Relaxed surfaces of GaAsO4 (P-421m)

Miller indices refer to the conventional cell with roughly a = 4.4 Å, c = 5.8 Å. A slab's termination, or an adsorbate's site, needn't be the most stable one. Unless it was free, the lattice is the bulk crystal's, which may come from another functional.

A (100) slab (6 As, 6 Ga and 24 O atoms), relaxed in r2SCAN+rVV10:
36
Lattice="4.4145 0 0 0 5.7947 0 0 0 26.7182" pbc="T T F"
O 3.896 3.414 6.838
O 3.604 0.76 6.92
As 4.261 2.069 7.847
Ga 4.302 5.011 7.81
O 0.938 0.802 8.537
O 1.018 3.557 8.639
O 3.13 2.221 9.22
O 3.087 4.962 9.256
Ga 2.164 0.707 10.042
As 2.151 3.64 10.034
O 1.274 2.242 10.877
O 1.325 4.983 10.874
O 3.52 0.829 11.435
O 3.482 3.543 11.399
As 4.372 2.17 12.253
Ga 4.37 5.085 12.253
O 0.808 0.831 13.079
O 0.849 3.547 13.099
O 3.056 2.248 13.619
O 3.016 4.964 13.64
Ga 2.163 0.71 14.465
As 2.164 3.625 14.465
O 1.275 2.252 15.319
O 1.312 4.966 15.283
O 3.532 0.812 15.845
O 3.481 3.552 15.842
As 4.358 2.155 16.685
Ga 4.371 5.088 16.676
O 0.88 0.833 17.462
O 0.923 3.574 17.498
O 3.225 2.237 18.08
O 3.145 4.992 18.181
Ga 2.095 0.783 18.908
As 2.054 3.726 18.871
O 1.397 5.035 19.798
O 1.689 2.381 19.881

A (110) slab (8 As, 8 Ga and 32 O atoms), relaxed in r2SCAN+rVV10:
48
Lattice="5.7947 0 0 0 6.2431 0 0 0 25.768" pbc="T T F"
O 0.823 4.682 6.848
O 3.494 4.682 6.914
Ga 5.064 4.682 7.937
O 2.242 0.405 8.04
O 2.242 2.716 8.04
As 2.142 4.682 7.955
O 4.955 0.406 8.097
O 4.955 2.715 8.097
Ga 0.699 1.561 8.348
As 3.616 1.561 8.377
O 0.838 4.682 9.259
O 3.571 4.682 9.402
O 3.564 1.561 10.125
O 0.83 1.561 10.209
Ga 0.726 4.682 11.177
As 3.647 4.682 11.181
O 2.252 3.436 11.296
O 4.988 3.491 11.305
O 2.252 5.928 11.296
O 4.988 5.874 11.305
As 2.165 1.561 11.427
Ga 5.097 1.561 11.451
O 0.838 1.561 12.589
O 3.545 1.561 12.592
O 0.838 4.682 13.179
O 3.545 4.682 13.176
As 2.165 4.682 14.341
Ga 5.097 4.682 14.317
O 2.252 0.315 14.472
O 4.988 0.369 14.463
O 2.252 2.807 14.472
O 4.988 2.752 14.463
Ga 0.726 1.561 14.591
As 3.647 1.561 14.587
O 0.83 4.682 15.559
O 3.564 4.682 15.643
O 3.571 1.561 16.366
O 0.838 1.561 16.509
Ga 0.699 4.682 17.42
As 3.616 4.682 17.391
O 2.242 3.527 17.728
O 4.955 3.528 17.671
O 2.242 5.838 17.728
O 4.955 5.837 17.671
As 2.142 1.561 17.813
Ga 5.064 1.561 17.831
O 0.823 1.561 18.92
O 3.494 1.561 18.854

A (001) slab (8 As, 8 Ga and 32 O atoms), relaxed in r2SCAN+rVV10:
48
Lattice="6.2431 0 0 0 6.2431 0 0 0 24.228" pbc="T T F"
O 0.622 1.547 5.972
O 5.632 4.672 5.972
O 3.439 1.547 6.884
O 2.815 4.672 6.884
As 1.761 1.548 7.093
As 4.493 4.671 7.093
O 1.489 0.325 8.38
Ga 4.504 1.548 8.442
O 1.489 2.773 8.377
O 4.765 3.446 8.377
Ga 1.749 4.671 8.442
O 4.765 5.894 8.38
Ga 1.475 1.55 9.918
Ga 4.779 4.669 9.918
O 3.432 1.551 10.028
O 5.802 1.551 9.982
O 0.451 4.668 9.982
O 2.822 4.668 10.028
As 4.658 1.563 11.344
As 1.595 4.656 11.344
O 1.547 0.307 11.44
O 1.547 2.774 11.443
O 4.706 3.445 11.443
O 4.707 5.912 11.44
O 3.446 1.568 12.731
O 5.913 1.567 12.728
O 0.341 4.652 12.728
O 2.808 4.651 12.731
As 1.552 1.52 12.827
As 4.702 4.7 12.827
O 1.564 0.293 14.143
O 4.69 5.926 14.143
O 1.564 2.663 14.189
O 4.69 3.556 14.189
Ga 4.689 1.64 14.253
Ga 1.565 4.579 14.253
Ga 1.567 1.365 15.729
Ga 4.687 4.854 15.729
O 3.464 1.626 15.791
O 5.912 1.626 15.794
O 0.342 4.593 15.794
O 2.79 4.593 15.791
As 4.687 1.354 17.077
As 1.567 4.865 17.077
O 1.568 0.3 17.287
O 4.686 5.919 17.287
O 4.686 2.493 18.199
O 1.568 3.726 18.199

A (100) slab (10 As, 10 Ga and 40 O atoms), relaxed in r2SCAN+rVV10 with the first 24 atoms held:
60
Lattice="4.4145 0 0 0 5.7947 0 0 0 35.5473" pbc="T T F"
O 3.078 2.247 13.592
O 3.044 4.966 13.626
Ga 2.207 0.709 14.463
As 2.207 3.625 14.463
O 1.336 2.247 15.334
O 1.37 4.966 15.3
O 3.577 0.829 15.833
O 3.544 3.548 15.799
As 0 2.17 16.67
Ga 0 5.086 16.67
O 0.837 0.829 17.507
O 0.871 3.548 17.541
O 3.078 2.247 18.006
O 3.044 4.966 18.04
Ga 2.207 0.709 18.877
As 2.207 3.625 18.877
O 1.336 2.247 19.748
O 1.37 4.966 19.714
O 3.577 0.829 20.247
O 3.544 3.548 20.214
As 0 2.17 21.085
Ga 0 5.086 21.085
O 0.837 0.829 21.922
O 0.871 3.548 21.955
O 3.944 3.413 6.837
O 3.647 0.759 6.92
As 4.301 2.068 7.848
Ga 4.344 5.011 7.811
O 0.978 0.803 8.54
O 1.055 3.558 8.646
O 3.167 2.221 9.217
O 3.126 4.962 9.253
Ga 2.206 0.707 10.043
As 2.193 3.641 10.036
O 1.324 2.243 10.887
O 1.373 4.983 10.881
O 3.57 0.828 11.426
O 3.533 3.545 11.391
As 4.411 2.169 12.253
Ga 4.412 5.086 12.253
O 0.839 0.831 13.089
O 0.876 3.548 13.115
O 3.083 2.247 22.432
O 3.046 4.964 22.458
Ga 2.204 0.709 23.294
As 2.203 3.625 23.294
O 1.363 4.967 24.121
O 1.326 2.25 24.156
O 3.58 0.811 24.666
O 3.531 3.552 24.661
As 4.401 2.154 25.512
Ga 4.413 5.087 25.505
O 0.918 0.832 26.294
O 0.96 3.573 26.33
O 3.262 2.237 26.901
O 3.185 4.992 27.008
Ga 2.137 0.783 27.736
As 2.094 3.727 27.699
O 1.439 5.035 28.628
O 1.736 2.381 28.711
